Relaxed surfaces of Rb3As4OCl4Br2F7 (P1)

Miller indices refer to the conventional cell with roughly a = 10.3 Å, b = 9.4 Å, c = 8.5 Å, alpha = 105.2°, beta = 57.8°, gamma = 120.7°. A slab's termination, or an adsorbate's site, needn't be the most stable one. Unless it was free, the lattice is the bulk crystal's, which may come from another functional.

A (010) slab (8 As, 4 Br, 8 Cl, 14 F, 2 O and 6 Rb atoms), relaxed in r2SCAN with the first 16 atoms held:
42
Lattice="8.3875 0 0 -3.0284 8.5919 0 0 0 30.8033" pbc="T T F"
F 4.875 6.245 12.593
Cl -0.31 5.39 13.049
As 1.729 4.369 13.319
Rb 4.135 0.112 13.599
O 2.473 5.954 13.663
Cl 4.305 3.417 13.942
F 3.857 7.979 14.142
As 4.152 6.205 14.191
F 1.337 3.959 14.98
F -0.184 1.546 15.836
Br -1.319 7.685 15.823
Rb -1.417 4.163 16.101
As 7.77 0.095 16.708
Br 5.458 1.194 17.079
F 2.539 6.009 17.155
F 0.096 0.681 18.208
Br 4.333 3.23 7.816
F 2.527 5.742 7.821
Rb 1.25 8.403 8.41
As 2.089 4.258 8.652
Br -0.181 5.478 9.231
F 0.039 1.131 9.281
F 2.83 4.761 10.159
Cl 6.063 0.518 10.945
Cl 2.507 1.307 10.87
As 0.132 0.754 10.974
Rb 5.68 3.888 10.965
F -0.149 2.391 11.531
Cl 5.078 5.701 18.591
Cl 0.247 4.988 18.737
As 2.707 5.201 18.689
Rb -0.055 8.333 19.006
F 2.483 6.655 19.642
F 1.928 2.034 20.469
Cl 5.14 1.488 21.119
As 7.15 0.283 21.257
Rb 6.76 4.481 21.309
O -0.402 1.807 21.707
Cl -1.844 7.743 21.671
As 1.318 1.967 22.115
F 1.104 3.735 22.154
F 3.75 8.353 22.871

A (010) slab (8 As, 4 Br, 8 Cl, 14 F, 2 O and 6 Rb atoms), relaxed in r2SCAN with the first 17 atoms held:
42
Lattice="8.3875 0 0 -3.0284 8.5919 0 0 0 30.8088" pbc="T T F"
Br 5.458 1.194 12.436
F 2.539 6.009 12.513
F 0.096 0.681 13.565
Cl 5.086 5.75 14.006
Cl 0.247 4.993 14.121
As 2.693 5.233 14.066
Rb -0.064 8.316 14.28
F 2.46 6.707 14.986
F 2.112 2.122 15.823
Cl 5.314 1.267 16.279
As 7.354 0.245 16.55
Rb 6.731 4.58 16.829
O -0.29 1.831 16.893
Cl -1.486 7.885 17.173
As 1.389 2.082 17.421
F 1.094 3.855 17.373
F 3.933 8.428 18.21
F 4.822 6.333 7.845
Cl -0.256 5.467 8.232
As 1.739 4.438 8.61
O 2.491 5.996 9.013
Cl 4.28 3.439 9.207
Rb 4.226 0.159 9.265
As 4.214 6.2 9.459
F 3.889 7.988 9.53
F 1.277 3.992 10.243
F -0.176 1.526 11.191
Br -1.314 7.659 11.202
Rb -1.423 4.164 11.401
As 7.778 0.079 12.071
Br 4.245 3.643 18.887
F 2.271 6.091 19.065
Rb 4.179 0.071 19.359
As 1.974 4.634 19.999
F -0.281 1.971 20.253
Br -0.245 5.719 20.799
F 2.9 5.219 21.367
Cl 2.4 1.928 21.599
As 0.045 1.146 21.759
Cl 6.098 0.584 21.964
Rb 5.435 3.781 22.025
F -0.29 2.549 22.748

A (1-21) slab (12 As, 6 Br, 12 Cl, 21 F, 3 O and 9 Rb atoms), relaxed in r2SCAN with the first 24 atoms held:
63
Lattice="9.11 0 0 0.5631 14.2225 0 0 0 29.0187" pbc="T T F"
Br 8.041 2.133 12.329
F 7.24 8.224 12.311
F 3.472 12.722 12.434
F 6.551 4.991 12.874
Cl 1.458 6.612 13.283
Cl 5.369 10.755 13.446
As 6.235 3.439 13.642
Rb 4.695 7.376 13.6
F 2.339 9.304 14.034
As 3.727 12.224 14.097
Rb 8.023 13.09 14.337
Rb 1.228 3.601 14.48
O 4.975 13.437 14.491
As 0.871 8.569 14.65
Cl 1.411 0.106 14.748
F 7.46 3.699 14.862
As 4.091 0.895 14.974
F 5.862 1.128 15.187
Br 4.518 4.499 15.41
F 1.654 7.803 16.006
Cl 0.563 10.559 16.045
F 3.888 0.589 16.69
Br 5.253 8.721 16.708
F 9.23 5.087 16.813
Br 2.194 10.276 7.625
F 6.242 6.187 8.041
F 9.613 12.837 8.427
Cl 4.673 14.181 8.797
Cl 8.23 4.229 8.957
As 9.514 11.214 9.092
Rb 7.223 0.901 9.286
F 4.884 2.714 9.398
As 6.54 5.632 9.659
Rb 1.641 6.422 10.09
O 7.755 6.868 10.094
As 3.593 1.859 10.232
Rb 4.4 11.206 10.199
F 1.578 11.515 10.347
Cl 4.705 7.713 10.356
As 7.416 8.541 10.6
F 9.185 8.801 10.754
Br 7.667 12.143 10.897
F 4.65 1.201 11.45
Cl 3.319 3.864 11.62
F 3.691 11.694 17.243
Cl 7.82 13.149 17.541
F 7.939 1.882 17.551
Cl 2.056 3.172 17.933
Rb 1.821 14.132 18.044
As 3.42 10.176 18.095
As 0.385 4.742 18.514
Rb 4.724 5.698 18.583
As 6.764 1.196 18.655
Rb 7.608 10.152 18.709
O 1.683 5.939 18.79
Cl 7.835 6.768 19.027
F 4.738 10.479 19.207
As 1.367 7.59 19.388
F 3.149 7.817 19.58
F 7.995 0.719 19.801
Cl 6.516 3.236 19.764
Br 1.801 11.207 19.82
F 1.181 7.188 21.059

A (101) slab (8 As, 4 Br, 8 Cl, 14 F, 2 O and 6 Rb atoms), relaxed in r2SCAN with the first 22 atoms held:
42
Lattice="9.11 0 0 -2.9704 8.8204 0 0 0 31.7683" pbc="T T F"
O 2.005 1.433 12.37
Cl 1.839 7.076 12.511
Cl 8.113 1.283 13.285
Rb 5.076 6.852 13.307
F 2.035 4.514 14.017
F -1.489 8.233 13.996
As 1.684 1.152 14.096
F 3.454 0.969 14.352
As 1.252 5.951 14.616
Br 5.634 3.926 15.011
F 2.72 6.65 15.272
As 3.828 2.777 16.464
Cl 5.75 7.407 16.644
Rb 7.931 1.964 16.724
Cl 0.944 4.803 16.757
F 5.052 1.596 16.866
Br 2.111 1.148 17.726
F 4.144 3.724 17.914
As 4.108 6.934 18.18
F 3.853 8.645 18.477
Rb -0.706 6.798 19.068
O 5.356 6.687 19.431
Br -0.394 7.268 7.76
As 6.833 6.197 8.995
Cl 2.337 2.018 9.544
F -1.207 4.917 9.518
Rb 1.608 5.323 9.85
F -2.024 7.204 10.403
Br 4.916 4.88 10.454
As 0.756 1.574 11.123
F 0.424 3.287 11.35
Rb 5.032 1.826 12.224
Cl -0.783 3.526 19.518
Cl 2.328 6.631 20.13
Rb 2.368 3.424 20.363
F 8.824 0.708 20.774
F 4.785 4.848 21.239
As 5.058 6.591 21.191
F 6.791 6.412 21.452
As 8.004 1.938 21.722
F 0.391 2.695 22.238
Cl 7.932 0.628 23.548
